Relaxed structures from a DFT study of the ligand transfer O* + SiF4 → O-SiF3* + F*, which hands F to a top Ga atom (originally bonded to 3 O) on bare β-Ga2O3(010)

They can include metastable forms and reference structures, such as a clean host or a free molecule. Learned potentials proposed many of the starting structures, and made any amorphous part.

A slab (48 Ga and 72 O atoms), relaxed in r2SCAN+rVV10 with the first 40 atoms held:
120
Lattice="11.595 0 0 -2.9132 11.8541 0 0 0 22.5" pbc="T T F"
O 1.456 0.069 6.014
O 7.253 0.069 6.014
O 1.499 3.641 6.036
O 7.296 3.641 6.036
O 4.134 3.983 6
O 9.931 3.983 6
O -1.263 7.878 6
O 4.535 7.878 6
O 1.372 8.219 6.035
O 7.17 8.219 6.035
O 1.416 11.791 6.014
O 7.213 11.791 6.014
Ga 1.415 1.8 6.404
Ga 7.213 1.8 6.404
Ga -0.049 4.481 6.366
Ga 5.748 4.481 6.366
Ga 2.92 7.38 6.366
Ga 8.718 7.38 6.366
Ga 1.456 10.06 6.404
Ga 7.253 10.06 6.404
Ga 4.34 0.983 7.488
Ga 10.137 0.983 7.488
Ga 3.006 4.064 7.471
Ga 8.803 4.064 7.471
Ga -0.135 7.796 7.471
Ga 5.663 7.796 7.471
Ga -1.469 10.877 7.488
Ga 4.329 10.877 7.488
O 0.099 5.854 7.574
O 5.896 5.854 7.574
O 2.772 6.006 7.574
O 8.57 6.006 7.574
O 0.068 2.008 7.723
O 5.866 2.008 7.723
O 2.818 2.07 7.684
O 8.616 2.07 7.684
O 0.053 9.79 7.684
O 5.85 9.79 7.684
O 2.803 9.852 7.723
O 8.6 9.852 7.723
O 1.494 0.001 9.09
O 4.291 0.006 9.09
O 7.291 0.001 9.09
O 10.089 0.006 9.09
O 1.56 3.879 9.128
O 7.357 3.879 9.128
O 4.184 4.072 9.06
O 9.982 4.072 9.06
O -1.313 7.788 9.06
O 4.484 7.789 9.06
O 1.311 7.981 9.128
O 7.109 7.981 9.128
Ga 1.327 1.908 9.245
Ga 7.124 1.908 9.245
Ga 0.006 4.921 9.195
Ga 5.803 4.921 9.195
Ga 2.865 6.94 9.195
Ga 8.662 6.939 9.195
Ga 1.544 9.953 9.245
Ga 7.342 9.952 9.245
Ga 4.322 1.012 10.604
Ga 10.119 1.013 10.603
Ga 3.002 4.025 10.553
Ga 8.8 4.025 10.553
Ga -0.131 7.835 10.553
Ga 5.667 7.835 10.554
Ga -1.451 10.847 10.603
Ga 4.346 10.848 10.604
O 0.144 1.862 10.738
O 5.942 1.861 10.739
O 2.768 2.055 10.67
O 8.566 2.055 10.669
O 0.037 5.928 10.708
O 2.834 5.932 10.708
O 5.835 5.928 10.708
O 8.631 5.932 10.708
O 0.102 9.805 10.67
O 5.9 9.806 10.67
O 2.727 9.999 10.738
O 8.524 9.999 10.738
O 1.508 3.862 12.115
O 4.261 3.926 12.075
O 7.305 3.861 12.116
O 10.058 3.925 12.075
O -1.39 7.935 12.075
O 4.408 7.935 12.075
O 1.363 7.999 12.116
O 7.16 7.998 12.115
O 4.227 0.079 12.224
O 10.025 0.08 12.223
O -1.356 11.781 12.223
O 4.441 11.781 12.224
Ga 1.321 1.868 12.328
Ga 7.118 1.869 12.33
Ga -0.012 4.951 12.31
Ga 5.785 4.951 12.31
Ga 2.883 6.909 12.31
Ga 8.68 6.91 12.31
Ga 1.55 9.992 12.329
Ga 7.346 9.992 12.328
Ga 4.377 1.451 13.432
Ga 10.174 1.452 13.431
Ga 2.913 4.134 13.393
Ga 8.711 4.134 13.393
Ga -0.043 7.726 13.393
Ga 5.755 7.726 13.393
Ga -1.507 10.408 13.431
Ga 4.291 10.409 13.432
O 0.195 1.944 13.798
O 5.992 1.943 13.8
O 2.832 2.295 13.763
O 8.629 2.295 13.763
O 2.872 5.864 13.783
O 8.669 5.864 13.783
O -0.001 5.997 13.783
O 5.796 5.997 13.783
O 0.039 9.566 13.763
O 5.836 9.565 13.763
O 2.676 9.917 13.8
O 8.473 9.916 13.799

A slab (4 F, 48 Ga, 72 O and 1 Si atoms), relaxed in r2SCAN+rVV10 with the first 40 atoms held:
125
Lattice="11.595 0 0 -2.9132 11.8541 0 0 0 22.5" pbc="T T F"
O 1.456 0.069 6.014
O 7.253 0.069 6.014
O 1.499 3.641 6.036
O 7.296 3.641 6.036
O 4.134 3.983 6
O 9.931 3.983 6
O -1.263 7.878 6
O 4.535 7.878 6
O 1.372 8.219 6.035
O 7.17 8.219 6.035
O 1.416 11.791 6.014
O 7.213 11.791 6.014
Ga 1.415 1.8 6.404
Ga 7.213 1.8 6.404
Ga -0.049 4.481 6.366
Ga 5.748 4.481 6.366
Ga 2.92 7.38 6.366
Ga 8.718 7.38 6.366
Ga 1.456 10.06 6.404
Ga 7.253 10.06 6.404
Ga 4.34 0.983 7.488
Ga 10.137 0.983 7.488
Ga 3.006 4.064 7.471
Ga 8.803 4.064 7.471
Ga -0.135 7.796 7.471
Ga 5.663 7.796 7.471
Ga -1.469 10.877 7.488
Ga 4.329 10.877 7.488
O 0.099 5.854 7.574
O 5.896 5.854 7.574
O 2.772 6.006 7.574
O 8.57 6.006 7.574
O 0.068 2.008 7.723
O 5.866 2.008 7.723
O 2.818 2.07 7.684
O 8.616 2.07 7.684
O 0.053 9.79 7.684
O 5.85 9.79 7.684
O 2.803 9.852 7.723
O 8.6 9.852 7.723
O 1.489 0.011 9.087
O 4.287 0.019 9.102
O 10.087 0.014 9.091
O 1.563 3.877 9.139
O 7.377 3.881 9.124
O 4.186 4.061 9.063
O 9.986 4.076 9.084
O -1.297 7.778 9.066
O 4.486 7.784 9.051
O 1.319 7.971 9.133
O 7.118 7.977 9.112
O 4.373 11.852 9.094
Ga 1.325 1.914 9.24
Ga 7.136 1.908 9.196
Ga 0.013 4.931 9.209
Ga 5.812 4.903 9.183
Ga 2.874 6.93 9.201
Ga 8.672 6.941 9.192
Ga 1.534 9.956 9.249
Ga 7.341 9.953 9.246
Ga 5.682 7.832 10.539
Ga 4.323 1.014 10.623
Ga 10.133 1.002 10.611
Ga 3.017 4.016 10.567
Ga 8.82 4.061 10.594
Ga -0.108 7.837 10.564
O 0.108 9.816 10.649
O 5.907 9.8 10.631
Ga -1.442 10.841 10.593
Ga 4.351 10.807 10.604
O 0.136 1.886 10.737
O 5.925 1.92 10.682
O 2.765 2.057 10.694
O 8.581 2.071 10.654
O 0.023 5.907 10.747
O 2.83 5.908 10.711
O 5.847 5.918 10.683
O 8.648 5.954 10.719
O 2.712 10.011 10.733
O 8.524 10.022 10.737
O 4.416 7.9 12.017
Ga 7.204 1.864 12.101
O 4.287 3.89 12.111
O 7.304 3.875 12.121
O -1.359 7.981 12.074
O 1.385 8.009 12.11
O 7.16 8.021 12.082
O 4.445 11.818 12.147
O 10.036 0.083 12.228
O 1.507 3.841 12.177
O 9.995 3.917 12.205
O -1.3 11.8 12.206
O 4.329 0.154 12.287
Ga 1.315 1.867 12.305
Ga 5.777 4.992 12.297
Ga 2.892 6.911 12.305
Ga 8.696 6.978 12.3
Ga 7.345 9.99 12.344
Ga -0.043 4.931 12.363
Ga 1.648 9.995 12.374
Ga 2.928 4.147 13.436
Ga -0.015 7.744 13.397
Ga 5.726 7.786 13.367
Ga -1.455 10.42 13.418
Ga 10.215 1.374 13.505
Ga 4.456 1.509 13.501
Ga 8.58 4.238 13.498
Ga 4.37 10.679 13.621
O 8.579 2.156 13.694
O 5.852 9.616 13.682
O 0.226 1.922 13.812
O 6.186 1.893 13.762
O 2.907 5.879 13.784
O 0.041 6.02 13.799
O 5.82 6.048 13.753
O 8.714 5.983 13.783
O 0.099 9.592 13.751
O 2.793 9.935 13.786
O 8.518 9.953 13.783
O 2.938 2.336 13.891
F 7.597 0.177 14.94
F 7.401 3.703 15.025
Si 7.395 1.961 15.103
F 8.662 1.936 16.114
F 6.218 1.839 16.186

A slab (4 F, 48 Ga, 72 O and 1 Si atoms), relaxed in r2SCAN+rVV10 with the first 40 atoms held:
125
Lattice="11.595 0 0 -2.9132 11.8541 0 0 0 22.5" pbc="T T F"
O 1.456 0.069 6.014
O 7.253 0.069 6.014
O 1.499 3.641 6.036
O 7.296 3.641 6.036
O 4.134 3.983 6
O 9.931 3.983 6
O -1.263 7.878 6
O 4.535 7.878 6
O 1.372 8.219 6.035
O 7.17 8.219 6.035
O 1.416 11.791 6.014
O 7.213 11.791 6.014
Ga 1.415 1.8 6.404
Ga 7.213 1.8 6.404
Ga -0.049 4.481 6.366
Ga 5.748 4.481 6.366
Ga 2.92 7.38 6.366
Ga 8.718 7.38 6.366
Ga 1.456 10.06 6.404
Ga 7.253 10.06 6.404
Ga 4.34 0.983 7.488
Ga 10.137 0.983 7.488
Ga 3.006 4.064 7.471
Ga 8.803 4.064 7.471
Ga -0.135 7.796 7.471
Ga 5.663 7.796 7.471
Ga -1.469 10.877 7.488
Ga 4.329 10.877 7.488
O 0.099 5.854 7.574
O 5.896 5.854 7.574
O 2.772 6.006 7.574
O 8.57 6.006 7.574
O 0.068 2.008 7.723
O 5.866 2.008 7.723
O 2.818 2.07 7.684
O 8.616 2.07 7.684
O 0.053 9.79 7.684
O 5.85 9.79 7.684
O 2.803 9.852 7.723
O 8.6 9.852 7.723
O 9.995 4.095 9.045
O 4.301 0.005 9.089
O 7.285 0.003 9.083
O 10.092 0.01 9.089
O 1.562 3.885 9.132
O 7.357 3.893 9.114
O 4.167 4.074 9.07
O -1.32 7.788 9.069
O 4.48 7.775 9.077
O 1.296 7.971 9.134
O 7.093 7.976 9.125
O -1.42 11.814 9.131
Ga 1.345 1.888 9.235
Ga 7.122 1.912 9.243
Ga 0.018 4.942 9.204
Ga 5.793 4.915 9.185
Ga 2.854 6.936 9.21
Ga 8.648 6.951 9.186
Ga 1.524 9.945 9.22
Ga 7.342 9.948 9.21
Ga 8.817 4.053 10.525
Ga 4.324 1.042 10.59
Ga 10.134 1.083 10.572
O 8.574 2.104 10.616
Ga 2.975 4.028 10.571
Ga -0.162 7.84 10.585
Ga 5.632 7.811 10.594
O 5.89 9.78 10.614
Ga 4.355 10.835 10.595
O 0.177 1.876 10.715
O 5.927 1.908 10.741
O 2.747 2.023 10.677
O 0.05 5.946 10.729
O 5.836 5.919 10.698
O 2.826 5.953 10.746
O 8.601 5.953 10.706
O 0.116 9.782 10.68
O 2.777 9.913 10.662
O 8.507 9.947 10.733
Ga -1.456 10.81 10.672
O 4.271 3.873 12.043
O 10.056 3.976 12.022
O 4.166 0.009 12.136
O 7.401 0.011 12.084
O 10.106 0.139 12.137
O 1.553 3.832 12.125
O 7.273 3.818 12.148
O -1.439 7.992 12.112
Ga 7.168 10.071 12.136
O 4.421 7.882 12.18
O 7.094 8.019 12.193
Ga 1.712 9.963 12.227
Ga 1.313 1.821 12.314
Ga 7.204 1.872 12.28
Ga 0.023 4.92 12.32
Ga 5.768 4.916 12.269
Ga 8.639 6.927 12.305
O 1.337 8.044 12.257
Ga 2.854 6.891 12.386
O -1.467 11.629 12.362
Ga 2.975 4.052 13.404
Ga 8.741 4.138 13.368
Ga 4.433 1.18 13.519
Ga 5.741 7.602 13.485
Ga -0.131 7.715 13.504
O 5.764 10.064 13.481
Ga 10.191 1.339 13.55
Ga -1.717 10.278 13.598
O 0.2 2.019 13.744
O 8.647 2.306 13.684
O 2.979 2.199 13.762
O 2.868 5.78 13.809
O 5.781 5.849 13.785
O 8.656 5.869 13.763
O -0.009 5.969 13.776
O 2.645 10.093 13.776
Ga 4.1 11.106 13.759
O 6.169 1.223 13.906
O 8.124 9.966 13.91
O -0.321 9.388 14.211
F 9.845 0.07 14.918
Si 6.646 10.186 14.947
F 6.284 8.42 15.101
F 5.045 10.689 15.558
F 7.352 10.094 16.368

A slab (4 F, 48 Ga, 72 O and 1 Si atoms), relaxed in r2SCAN+rVV10 with the first 40 atoms held:
125
Lattice="11.595 0 0 -2.9132 11.8541 0 0 0 22.5" pbc="T T F"
O 1.456 0.069 6.014
O 7.253 0.069 6.014
O 1.499 3.641 6.036
O 7.296 3.641 6.036
O 4.134 3.983 6
O 9.931 3.983 6
O -1.263 7.878 6
O 4.535 7.878 6
O 1.372 8.219 6.035
O 7.17 8.219 6.035
O 1.416 11.791 6.014
O 7.213 11.791 6.014
Ga 1.415 1.8 6.404
Ga 7.213 1.8 6.404
Ga -0.049 4.481 6.366
Ga 5.748 4.481 6.366
Ga 2.92 7.38 6.366
Ga 8.718 7.38 6.366
Ga 1.456 10.06 6.404
Ga 7.253 10.06 6.404
Ga 4.34 0.983 7.488
Ga 10.137 0.983 7.488
Ga 3.006 4.064 7.471
Ga 8.803 4.064 7.471
Ga -0.135 7.796 7.471
Ga 5.663 7.796 7.471
Ga -1.469 10.877 7.488
Ga 4.329 10.877 7.488
O 0.099 5.854 7.574
O 5.896 5.854 7.574
O 2.772 6.006 7.574
O 8.57 6.006 7.574
O 0.068 2.008 7.723
O 5.866 2.008 7.723
O 2.818 2.07 7.684
O 8.616 2.07 7.684
O 0.053 9.79 7.684
O 5.85 9.79 7.684
O 2.803 9.852 7.723
O 8.6 9.852 7.723
O 4.184 4.08 9.045
O -1.348 7.805 9.027
O 4.459 7.79 9.047
O 1.501 0.002 9.087
O 4.292 0.005 9.101
O 10.095 0.022 9.112
O 1.548 3.875 9.14
O 7.366 3.878 9.111
O 9.988 4.078 9.05
O 1.299 7.992 9.149
O 7.085 7.987 9.104
O 4.363 11.822 9.129
Ga 0.006 4.922 9.199
Ga 5.811 4.909 9.186
Ga 2.853 6.927 9.2
Ga 8.626 6.945 9.181
Ga 1.562 9.962 9.204
Ga 7.317 9.971 9.243
Ga 1.322 1.907 9.268
Ga 7.144 1.885 9.251
Ga 3.013 3.998 10.538
Ga 8.797 4.031 10.537
Ga -0.201 7.828 10.498
Ga 5.652 7.834 10.531
Ga 4.331 1.037 10.612
O 2.79 2.062 10.629
Ga -1.492 10.89 10.612
Ga 10.096 1.001 10.67
O 5.945 1.876 10.736
O 8.568 2.063 10.653
O 2.8 5.908 10.706
O 5.826 5.928 10.686
O 0.065 5.963 10.701
O 8.656 5.953 10.692
O 0.073 9.803 10.658
O 5.89 9.789 10.655
O 2.717 9.999 10.741
O 8.533 9.973 10.726
Ga 4.356 10.843 10.693
O 0.145 1.811 10.774
O 10.059 3.993 12.026
O 4.415 7.894 12.046
O 4.233 3.941 12.063
O 7.291 3.903 12.075
O -1.333 7.944 12.079
O 7.191 7.968 12.081
Ga 1.393 10.007 12.112
O 4.272 0.039 12.236
O 1.438 3.826 12.159
O 1.492 8.076 12.238
O -1.326 11.802 12.237
O 7.079 11.85 12.243
Ga -0.021 4.987 12.312
Ga 5.767 4.958 12.296
Ga 2.927 6.858 12.312
Ga 8.713 6.909 12.306
Ga 7.393 9.931 12.336
O 4.384 11.818 12.284
Ga 1.151 1.871 12.447
Ga 7.073 1.933 12.351
Ga 2.887 4.094 13.381
Ga 8.728 4.144 13.352
Ga 5.759 7.714 13.352
Ga 0.019 7.754 13.388
Ga 4.296 1.367 13.533
Ga -1.449 10.458 13.463
Ga 9.986 1.179 13.697
O 2.75 2.264 13.748
O 8.58 2.341 13.659
O 5.913 9.511 13.689
O 0.164 9.645 13.721
O 5.906 1.968 13.791
O 2.862 5.824 13.788
O 8.697 5.869 13.777
O 0.023 6.033 13.789
O 5.789 5.994 13.774
O 8.575 9.828 13.786
Ga 4.774 10.893 13.808
O 0.03 1.78 13.895
O 3.163 10.417 14.531
F 8.884 0.057 14.838
F 4.064 0.085 15.223
Si 2.268 10.877 15.743
F 1.446 9.725 16.401
F 3.042 11.637 16.866

A slab (4 F, 48 Ga, 72 O and 1 Si atoms), relaxed in r2SCAN+rVV10 with the first 40 atoms held:
125
Lattice="11.595 0 0 -2.9132 11.8541 0 0 0 22.5" pbc="T T F"
O 1.456 0.069 6.014
O 7.253 0.069 6.014
O 1.499 3.641 6.036
O 7.296 3.641 6.036
O 4.134 3.983 6
O 9.931 3.983 6
O -1.263 7.878 6
O 4.535 7.878 6
O 1.372 8.219 6.035
O 7.17 8.219 6.035
O 1.416 11.791 6.014
O 7.213 11.791 6.014
Ga 1.415 1.8 6.404
Ga 7.213 1.8 6.404
Ga -0.049 4.481 6.366
Ga 5.748 4.481 6.366
Ga 2.92 7.38 6.366
Ga 8.718 7.38 6.366
Ga 1.456 10.06 6.404
Ga 7.253 10.06 6.404
Ga 4.34 0.983 7.488
Ga 10.137 0.983 7.488
Ga 3.006 4.064 7.471
Ga 8.803 4.064 7.471
Ga -0.135 7.796 7.471
Ga 5.663 7.796 7.471
Ga -1.469 10.877 7.488
Ga 4.329 10.877 7.488
O 0.099 5.854 7.574
O 5.896 5.854 7.574
O 2.772 6.006 7.574
O 8.57 6.006 7.574
O 0.068 2.008 7.723
O 5.866 2.008 7.723
O 2.818 2.07 7.684
O 8.616 2.07 7.684
O 0.053 9.79 7.684
O 5.85 9.79 7.684
O 2.803 9.852 7.723
O 8.6 9.852 7.723
O 10.096 0.007 9.093
O 1.521 3.883 9.147
O 7.343 3.885 9.116
O 4.155 4.087 9.063
O 9.96 4.098 9.064
O -1.308 7.801 9.087
O 4.474 7.777 9.065
O 1.304 7.98 9.129
O 7.081 7.979 9.126
O -1.407 11.843 9.089
O 1.381 11.848 9.082
O 4.384 11.825 9.125
Ga -0.02 4.949 9.208
Ga 5.786 4.915 9.192
Ga 2.854 6.93 9.2
Ga 8.656 6.962 9.195
Ga 1.549 9.948 9.21
Ga 7.31 9.951 9.169
Ga 1.332 1.901 9.259
Ga 7.133 1.889 9.251
Ga 8.751 4.048 10.55
Ga 4.316 1.023 10.585
Ga 10.096 1.048 10.61
O 2.766 2.035 10.634
O 8.556 2.061 10.627
Ga 2.957 4.014 10.557
Ga 5.615 7.794 10.582
Ga -0.118 7.855 10.591
O 8.563 9.917 10.63
Ga -1.436 10.86 10.608
O 5.94 1.841 10.732
O 2.789 5.943 10.724
O 5.825 5.905 10.715
O -0.018 5.963 10.732
O 8.626 5.992 10.731
O 0.121 9.801 10.686
O 5.882 9.794 10.66
O 2.772 9.942 10.665
Ga 4.343 10.888 10.71
O 0.175 1.759 10.767
O 10.021 3.932 12.01
Ga 7.301 9.994 12.007
O 1.444 3.811 12.1
O 4.191 3.916 12.06
O 7.286 3.854 12.077
O 4.42 7.896 12.123
O 7.054 11.853 12.145
O 4.177 0.028 12.185
O 1.276 7.99 12.156
O 7.097 8.046 12.174
Ga 1.676 9.964 12.202
Ga -0.049 4.911 12.294
Ga 5.744 4.894 12.312
Ga 2.861 6.919 12.337
O -1.487 8.127 12.252
O -1.475 11.55 12.328
O 4.366 11.782 12.334
Ga 1.185 1.799 12.431
Ga 7.073 1.871 12.37
Ga 8.635 6.919 12.354
Ga -1.54 9.993 13.328
Ga 4.271 1.393 13.417
Ga 2.843 4.101 13.372
Ga 8.718 4.072 13.364
Ga 5.721 7.669 13.5
Ga 10.014 1.136 13.638
Ga -0.025 7.655 13.563
O 5.834 2.052 13.731
O 2.713 2.235 13.716
O 8.567 2.242 13.684
O 2.649 9.768 13.695
O -0.001 1.88 13.795
O 2.773 5.833 13.777
O 8.633 5.808 13.763
O -0.081 5.913 13.782
O 5.72 5.917 13.779
O 8.254 9.946 13.758
Ga 4.086 10.775 13.911
O 5.637 9.575 14.07
O -0.196 9.32 14.266
Si 7.071 9.802 14.922
F 6.82 11.566 14.897
F 7.16 8.103 15.003
F 4.231 11.701 15.381
F 7.413 9.944 16.449

A slab (4 F, 48 Ga, 72 O and 1 Si atoms), relaxed in r2SCAN+rVV10 with the first 40 atoms held:
125
Lattice="11.595 0 0 -2.9132 11.8541 0 0 0 22.5" pbc="T T F"
O 1.456 0.069 6.014
O 7.253 0.069 6.014
O 1.499 3.641 6.036
O 7.296 3.641 6.036
O 4.134 3.983 6
O 9.931 3.983 6
O -1.263 7.878 6
O 4.535 7.878 6
O 1.372 8.219 6.035
O 7.17 8.219 6.035
O 1.416 11.791 6.014
O 7.213 11.791 6.014
Ga 1.415 1.8 6.404
Ga 7.213 1.8 6.404
Ga -0.049 4.481 6.366
Ga 5.748 4.481 6.366
Ga 2.92 7.38 6.366
Ga 8.718 7.38 6.366
Ga 1.456 10.06 6.404
Ga 7.253 10.06 6.404
Ga 4.34 0.983 7.488
Ga 10.137 0.983 7.488
Ga 3.006 4.064 7.471
Ga 8.803 4.064 7.471
Ga -0.135 7.796 7.471
Ga 5.663 7.796 7.471
Ga -1.469 10.877 7.488
Ga 4.329 10.877 7.488
O 0.099 5.854 7.574
O 5.896 5.854 7.574
O 2.772 6.006 7.574
O 8.57 6.006 7.574
O 0.068 2.008 7.723
O 5.866 2.008 7.723
O 2.818 2.07 7.684
O 8.616 2.07 7.684
O 0.053 9.79 7.684
O 5.85 9.79 7.684
O 2.803 9.852 7.723
O 8.6 9.852 7.723
O 9.997 4.081 9.048
O -1.31 7.787 9.042
O 1.485 0.015 9.088
O 10.089 0.023 9.108
O 1.54 3.876 9.145
O 7.374 3.881 9.113
O 4.178 4.078 9.067
O 4.477 7.757 9.059
O 7.098 7.975 9.11
O 1.391 11.84 9.06
O 4.373 11.846 9.115
Ga 7.147 1.899 9.213
Ga 0.008 4.947 9.2
Ga 5.809 4.905 9.182
Ga 2.872 6.893 9.22
Ga 8.659 6.959 9.18
O 1.345 7.979 9.164
Ga 7.332 9.966 9.25
Ga 1.319 1.903 9.271
Ga 1.557 9.944 9.28
Ga 4.359 0.99 10.544
Ga 2.974 3.97 10.542
Ga 8.818 4.064 10.525
Ga 5.675 7.82 10.537
Ga -0.142 7.899 10.534
O 2.83 2.068 10.61
O 8.589 2.075 10.65
O 0.076 9.824 10.613
O 5.894 9.784 10.637
Ga -1.452 10.874 10.61
Ga 10.125 0.983 10.665
O 5.951 1.916 10.725
O 2.843 5.861 10.747
O 5.787 5.879 10.712
O 0.067 5.987 10.695
O 8.635 5.956 10.691
O 8.54 9.986 10.728
Ga 4.376 10.851 10.666
O 0.137 1.851 10.78
O 2.713 10.096 10.803
O 10.031 4 12.039
O 4.428 7.878 12.024
O 7.27 3.88 12.104
O -1.336 7.953 12.083
O 7.186 7.952 12.067
O 7.361 0.019 12.236
O 4.306 0.232 12.249
Ga 7.263 1.909 12.177
O 1.389 3.833 12.161
O 1.47 8.101 12.175
O -1.336 11.846 12.232
O 7.101 11.841 12.223
O 4.237 3.735 12.252
Ga 5.741 4.933 12.311
Ga -0.066 5.031 12.294
Ga 2.896 6.919 12.31
Ga 8.725 6.922 12.305
Ga 7.403 9.923 12.344
Ga 1.035 1.861 12.504
Ga 1.779 10.1 12.513
Ga 4.198 1.838 13.11
Ga 8.711 4.148 13.38
Ga 5.752 7.707 13.35
Ga 0.037 7.804 13.378
Ga -1.413 10.469 13.437
Ga 2.711 4.17 13.469
O 8.537 2.311 13.65
Ga 9.901 1.065 13.734
O 5.926 9.5 13.671
Ga 4.583 10.726 13.719
O 5.885 2.037 13.848
O 2.9 5.883 13.792
O 8.707 5.878 13.771
O 5.775 5.978 13.771
O 0.06 6.065 13.769
O 0.164 9.657 13.752
O 8.596 9.866 13.774
O -0.094 1.788 13.934
O 2.638 2.34 13.859
O 2.937 10.122 13.924
F 5.79 11.836 14.758
Si 6.235 2.571 15.33
F 7.156 3.852 15.33
F 4.873 3.012 15.98
F 6.879 1.48 16.239
